Relaxed structures from a DFT study of CH2C(C)O adsorbed on Pt(111)

They can include metastable forms and reference structures, such as a clean host or a free molecule. Learned potentials proposed many of the starting structures, and made any amorphous part.

A slab (C3H2OPt76), relaxed in rev-vdW-DF2 with the first 38 atoms held:
82
Lattice="12.1874 0 0 -6.0937 10.5546 0 0 0 22.5" pbc="T T F"
Pt 0 0 6
Pt 4.811 0.555 6
Pt 9.622 1.111 6
Pt 2.245 1.667 6
Pt 7.056 2.222 6
Pt -0.321 2.777 6
Pt 4.49 3.333 6
Pt 9.301 3.889 6
Pt 1.924 4.444 6
Pt 6.735 5 6
Pt -0.641 5.555 6
Pt 4.169 6.111 6
Pt -3.207 6.666 6
Pt 1.604 7.222 6
Pt 6.414 7.777 6
Pt -0.962 8.333 6
Pt 3.849 8.888 6
Pt -3.528 9.444 6
Pt 1.283 9.999 6
Pt 3.207 0.37 8.283
Pt 8.018 0.926 8.283
Pt 0.641 1.481 8.283
Pt 5.452 2.037 8.283
Pt 10.263 2.592 8.283
Pt 2.886 3.148 8.283
Pt 7.697 3.703 8.283
Pt 0.321 4.259 8.283
Pt 5.132 4.814 8.283
Pt -2.245 5.37 8.283
Pt 2.566 5.925 8.283
Pt 7.377 6.481 8.283
Pt 0 7.036 8.283
Pt 4.811 7.592 8.283
Pt -2.566 8.147 8.283
Pt 2.245 8.703 8.283
Pt -5.132 9.258 8.283
Pt -0.321 9.814 8.283
Pt 4.49 10.369 8.283
Pt 1.606 0.198 10.537
Pt 6.412 0.747 10.538
Pt 11.221 1.302 10.533
Pt 8.652 2.414 10.535
Pt 1.287 2.972 10.535
Pt -1.292 4.08 10.534
Pt 0.965 5.743 10.537
Pt -1.616 6.852 10.531
Pt -4.178 7.966 10.536
Pt 0.646 8.516 10.53
Pt 5.449 9.07 10.537
Pt -1.926 9.641 10.531
Pt 2.885 10.179 10.533
Pt 3.857 1.883 10.562
Pt 6.086 3.531 10.573
Pt 3.544 4.643 10.6
Pt 8.308 5.19 10.56
Pt 5.757 6.288 10.603
Pt 3.226 7.381 10.591
Pt -0.009 0.033 12.828
Pt 4.807 0.545 12.832
Pt 9.627 1.144 12.832
Pt 2.227 1.674 12.834
Pt 7.086 2.193 12.829
Pt -0.327 2.793 12.827
Pt 9.324 3.901 12.833
Pt 1.877 4.456 12.822
Pt -0.652 5.582 12.832
Pt -3.193 6.694 12.836
Pt 1.55 7.265 12.831
Pt 6.431 7.839 12.822
Pt -0.977 8.352 12.821
Pt 3.835 8.962 12.83
Pt -3.528 9.465 12.828
Pt 1.276 10.013 12.836
Pt 4.454 3.25 12.943
Pt 6.837 5.022 12.942
Pt 4.077 6.248 13.086
C 5.201 4.736 13.998
C 4.029 6.327 15.197
C 4.919 5.121 15.426
H 3.007 6.185 15.571
H 4.468 7.264 15.565
O 5.288 4.618 16.456

A slab (C3H2OPt76), relaxed in rev-vdW-DF2 with the first 38 atoms held:
82
Lattice="12.1874 0 0 -6.0937 10.5546 0 0 0 22.5" pbc="T T F"
Pt 0 0 6
Pt 4.811 0.555 6
Pt 9.622 1.111 6
Pt 2.245 1.667 6
Pt 7.056 2.222 6
Pt -0.321 2.777 6
Pt 4.49 3.333 6
Pt 9.301 3.889 6
Pt 1.924 4.444 6
Pt 6.735 5 6
Pt -0.641 5.555 6
Pt 4.169 6.111 6
Pt -3.207 6.666 6
Pt 1.604 7.222 6
Pt 6.414 7.777 6
Pt -0.962 8.333 6
Pt 3.849 8.888 6
Pt -3.528 9.444 6
Pt 1.283 9.999 6
Pt 3.207 0.37 8.283
Pt 8.018 0.926 8.283
Pt 0.641 1.481 8.283
Pt 5.452 2.037 8.283
Pt 10.263 2.592 8.283
Pt 2.886 3.148 8.283
Pt 7.697 3.703 8.283
Pt 0.321 4.259 8.283
Pt 5.132 4.814 8.283
Pt -2.245 5.37 8.283
Pt 2.566 5.925 8.283
Pt 7.377 6.481 8.283
Pt 0 7.036 8.283
Pt 4.811 7.592 8.283
Pt -2.566 8.147 8.283
Pt 2.245 8.703 8.283
Pt -5.132 9.258 8.283
Pt -0.321 9.814 8.283
Pt 4.49 10.369 8.283
Pt 6.415 0.717 10.541
Pt 11.239 1.295 10.541
Pt 3.857 1.846 10.535
Pt 8.67 2.39 10.525
Pt 1.295 2.966 10.538
Pt 6.105 3.507 10.531
Pt -1.269 4.077 10.533
Pt 3.542 4.639 10.532
Pt 8.349 5.181 10.537
Pt 0.982 5.757 10.538
Pt 5.791 6.298 10.539
Pt -1.595 6.854 10.537
Pt 0.636 8.521 10.548
Pt 1.617 0.175 10.564
Pt 3.233 7.439 10.586
Pt -4.157 7.971 10.563
Pt 5.461 9.074 10.568
Pt -1.961 9.619 10.594
Pt 2.912 10.158 10.59
Pt -0.007 0.128 12.848
Pt 4.812 0.55 12.844
Pt 9.623 1.143 12.828
Pt 2.292 1.731 12.828
Pt 7.079 2.203 12.822
Pt -0.298 2.835 12.833
Pt 4.522 3.325 12.827
Pt 9.327 3.885 12.83
Pt 1.945 4.478 12.829
Pt 6.763 4.95 12.825
Pt -0.608 5.58 12.832
Pt 4.187 6.088 12.823
Pt -3.145 6.622 12.829
Pt 1.637 7.24 12.839
Pt 1.306 10 12.846
Pt 6.441 7.657 12.85
Pt -0.954 8.346 12.851
Pt 3.915 8.9 13.068
Pt -3.519 9.445 13.078
C -5.312 9.242 13.981
C 4.578 8.973 15.054
C 6.094 9.156 15.268
H 4.271 8.028 15.531
H 4.055 9.81 15.541
O 6.575 9.221 16.378

A slab (C3H2OPt76), relaxed in rev-vdW-DF2 with the first 38 atoms held:
82
Lattice="12.1874 0 0 -6.0937 10.5546 0 0 0 22.5" pbc="T T F"
Pt 0 0 6
Pt 4.811 0.555 6
Pt 9.622 1.111 6
Pt 2.245 1.667 6
Pt 7.056 2.222 6
Pt -0.321 2.777 6
Pt 4.49 3.333 6
Pt 9.301 3.889 6
Pt 1.924 4.444 6
Pt 6.735 5 6
Pt -0.641 5.555 6
Pt 4.169 6.111 6
Pt -3.207 6.666 6
Pt 1.604 7.222 6
Pt 6.414 7.777 6
Pt -0.962 8.333 6
Pt 3.849 8.888 6
Pt -3.528 9.444 6
Pt 1.283 9.999 6
Pt 3.207 0.37 8.283
Pt 8.018 0.926 8.283
Pt 0.641 1.481 8.283
Pt 5.452 2.037 8.283
Pt 10.263 2.592 8.283
Pt 2.886 3.148 8.283
Pt 7.697 3.703 8.283
Pt 0.321 4.259 8.283
Pt 5.132 4.814 8.283
Pt -2.245 5.37 8.283
Pt 2.566 5.925 8.283
Pt 7.377 6.481 8.283
Pt 0 7.036 8.283
Pt 4.811 7.592 8.283
Pt -2.566 8.147 8.283
Pt 2.245 8.703 8.283
Pt -5.132 9.258 8.283
Pt -0.321 9.814 8.283
Pt 4.49 10.369 8.283
Pt 1.598 0.186 10.535
Pt 11.222 1.297 10.53
Pt 8.662 2.415 10.536
Pt 1.291 2.969 10.537
Pt -1.273 4.081 10.533
Pt 8.336 5.185 10.538
Pt 0.989 5.745 10.544
Pt 5.765 6.295 10.538
Pt -1.593 6.855 10.527
Pt 3.208 7.396 10.544
Pt -4.179 7.962 10.536
Pt 5.428 9.076 10.542
Pt -1.931 9.626 10.539
Pt 6.417 0.735 10.554
Pt 3.853 1.859 10.565
Pt 6.082 3.516 10.569
Pt 3.559 4.593 10.608
Pt 0.653 8.542 10.582
Pt 2.852 10.186 10.583
Pt 12.175 -0.001 12.83
Pt 4.708 0.525 12.837
Pt 9.674 1.131 12.823
Pt 2.209 1.675 12.83
Pt 7.128 2.324 12.838
Pt -0.305 2.803 12.828
Pt 9.346 3.924 12.831
Pt 1.938 4.45 12.85
Pt 6.74 5.051 12.828
Pt -0.615 5.572 12.826
Pt 4.162 6.128 12.849
Pt -3.206 6.679 12.824
Pt 6.395 7.786 12.83
Pt -0.98 8.298 12.826
Pt 3.82 8.911 12.849
Pt -3.573 9.431 12.836
Pt 1.606 7.255 12.85
Pt 4.5 3.331 13.087
Pt 1.256 10.047 13.093
C 6.276 0.943 13.992
C 4.897 2.801 15.071
C 5.805 1.574 15.282
H 3.928 2.602 15.556
H 5.371 3.669 15.555
O 6.098 1.177 16.388

A slab (C3H2OPt76), relaxed in rev-vdW-DF2 with the first 38 atoms held:
82
Lattice="12.1874 0 0 -6.0937 10.5546 0 0 0 22.5" pbc="T T F"
Pt 0 0 6
Pt 4.811 0.555 6
Pt 9.622 1.111 6
Pt 2.245 1.667 6
Pt 7.056 2.222 6
Pt -0.321 2.777 6
Pt 4.49 3.333 6
Pt 9.301 3.889 6
Pt 1.924 4.444 6
Pt 6.735 5 6
Pt -0.641 5.555 6
Pt 4.169 6.111 6
Pt -3.207 6.666 6
Pt 1.604 7.222 6
Pt 6.414 7.777 6
Pt -0.962 8.333 6
Pt 3.849 8.888 6
Pt -3.528 9.444 6
Pt 1.283 9.999 6
Pt 3.207 0.37 8.283
Pt 8.018 0.926 8.283
Pt 0.641 1.481 8.283
Pt 5.452 2.037 8.283
Pt 10.263 2.592 8.283
Pt 2.886 3.148 8.283
Pt 7.697 3.703 8.283
Pt 0.321 4.259 8.283
Pt 5.132 4.814 8.283
Pt -2.245 5.37 8.283
Pt 2.566 5.925 8.283
Pt 7.377 6.481 8.283
Pt 0 7.036 8.283
Pt 4.811 7.592 8.283
Pt -2.566 8.147 8.283
Pt 2.245 8.703 8.283
Pt -5.132 9.258 8.283
Pt -0.321 9.814 8.283
Pt 4.49 10.369 8.283
Pt 1.599 0.2 10.537
Pt 6.42 0.765 10.533
Pt 11.227 1.303 10.526
Pt 3.846 1.875 10.534
Pt 6.079 3.532 10.542
Pt 5.761 6.284 10.535
Pt 3.205 7.408 10.529
Pt -4.173 7.967 10.516
Pt 0.645 8.534 10.534
Pt 5.45 9.07 10.524
Pt -1.931 9.655 10.524
Pt 2.887 10.197 10.528
Pt 8.678 2.447 10.579
Pt 1.29 2.984 10.554
Pt -1.254 4.096 10.606
Pt 3.48 4.638 10.594
Pt 8.361 5.172 10.587
Pt 0.958 5.741 10.592
Pt -1.584 6.866 10.574
Pt 4.823 0.644 12.837
Pt 9.621 1.086 12.82
Pt 2.296 1.642 12.829
Pt 7.056 2.259 12.837
Pt -0.297 2.595 12.822
Pt 6.719 5.024 12.841
Pt 4.154 6.13 12.85
Pt -3.286 6.753 12.817
Pt 1.648 7.319 12.816
Pt 6.397 7.771 12.824
Pt -0.968 8.52 12.816
Pt 3.858 8.898 12.827
Pt -3.532 9.474 12.836
Pt 1.289 10.07 12.834
Pt 6.099 10.486 12.828
Pt 4.491 3.375 12.854
Pt 9.329 3.885 12.941
Pt 1.935 4.469 13.047
Pt -0.719 5.854 12.951
C 0.187 4.111 13.928
C -0.857 4.678 14.812
O -2.016 4.083 14.939
C -0.659 6.058 15.151
H 0.34 6.411 15.413
H -1.508 6.598 15.575

A slab (C3H2OPt76), relaxed in rev-vdW-DF2 with the first 38 atoms held:
82
Lattice="12.1874 0 0 -6.0937 10.5546 0 0 0 22.5" pbc="T T F"
Pt 0 0 6
Pt 4.811 0.555 6
Pt 9.622 1.111 6
Pt 2.245 1.667 6
Pt 7.056 2.222 6
Pt -0.321 2.777 6
Pt 4.49 3.333 6
Pt 9.301 3.889 6
Pt 1.924 4.444 6
Pt 6.735 5 6
Pt -0.641 5.555 6
Pt 4.169 6.111 6
Pt -3.207 6.666 6
Pt 1.604 7.222 6
Pt 6.414 7.777 6
Pt -0.962 8.333 6
Pt 3.849 8.888 6
Pt -3.528 9.444 6
Pt 1.283 9.999 6
Pt 3.207 0.37 8.283
Pt 8.018 0.926 8.283
Pt 0.641 1.481 8.283
Pt 5.452 2.037 8.283
Pt 10.263 2.592 8.283
Pt 2.886 3.148 8.283
Pt 7.697 3.703 8.283
Pt 0.321 4.259 8.283
Pt 5.132 4.814 8.283
Pt -2.245 5.37 8.283
Pt 2.566 5.925 8.283
Pt 7.377 6.481 8.283
Pt 0 7.036 8.283
Pt 4.811 7.592 8.283
Pt -2.566 8.147 8.283
Pt 2.245 8.703 8.283
Pt -5.132 9.258 8.283
Pt -0.321 9.814 8.283
Pt 4.49 10.369 8.283
Pt 1.606 0.173 10.528
Pt 6.411 0.738 10.54
Pt 11.227 1.296 10.537
Pt 3.848 1.843 10.536
Pt 8.663 2.413 10.53
Pt 1.279 2.959 10.539
Pt 6.097 3.52 10.535
Pt 3.523 4.627 10.535
Pt 5.776 6.293 10.537
Pt 3.203 7.404 10.53
Pt 5.458 9.066 10.532
Pt 2.884 10.183 10.534
Pt -1.278 4.087 10.562
Pt 8.352 5.203 10.583
Pt 0.947 5.738 10.557
Pt -1.615 6.848 10.602
Pt -4.153 7.939 10.585
Pt 0.627 8.512 10.556
Pt -1.919 9.612 10.56
Pt 12.182 0 12.834
Pt 4.807 0.583 12.84
Pt 9.633 1.107 12.829
Pt 2.243 1.677 12.831
Pt 7.05 2.225 12.827
Pt -0.316 2.756 12.841
Pt 4.482 3.334 12.825
Pt 9.287 3.842 12.825
Pt 1.95 4.433 12.839
Pt 6.702 4.981 12.829
Pt 4.173 6.109 12.83
Pt 1.659 7.229 12.825
Pt 6.376 7.797 12.831
Pt 3.844 8.906 12.827
Pt -3.557 9.494 12.826
Pt 1.303 10.021 12.835
Pt -0.584 5.492 12.935
Pt -0.924 8.418 12.934
Pt -3.318 6.656 13.085
C -1.452 6.873 14.025
C -3.438 6.641 15.194
C -1.953 6.811 15.447
H 8.359 5.684 15.564
H -4.034 7.487 15.562
O -1.349 6.876 16.486
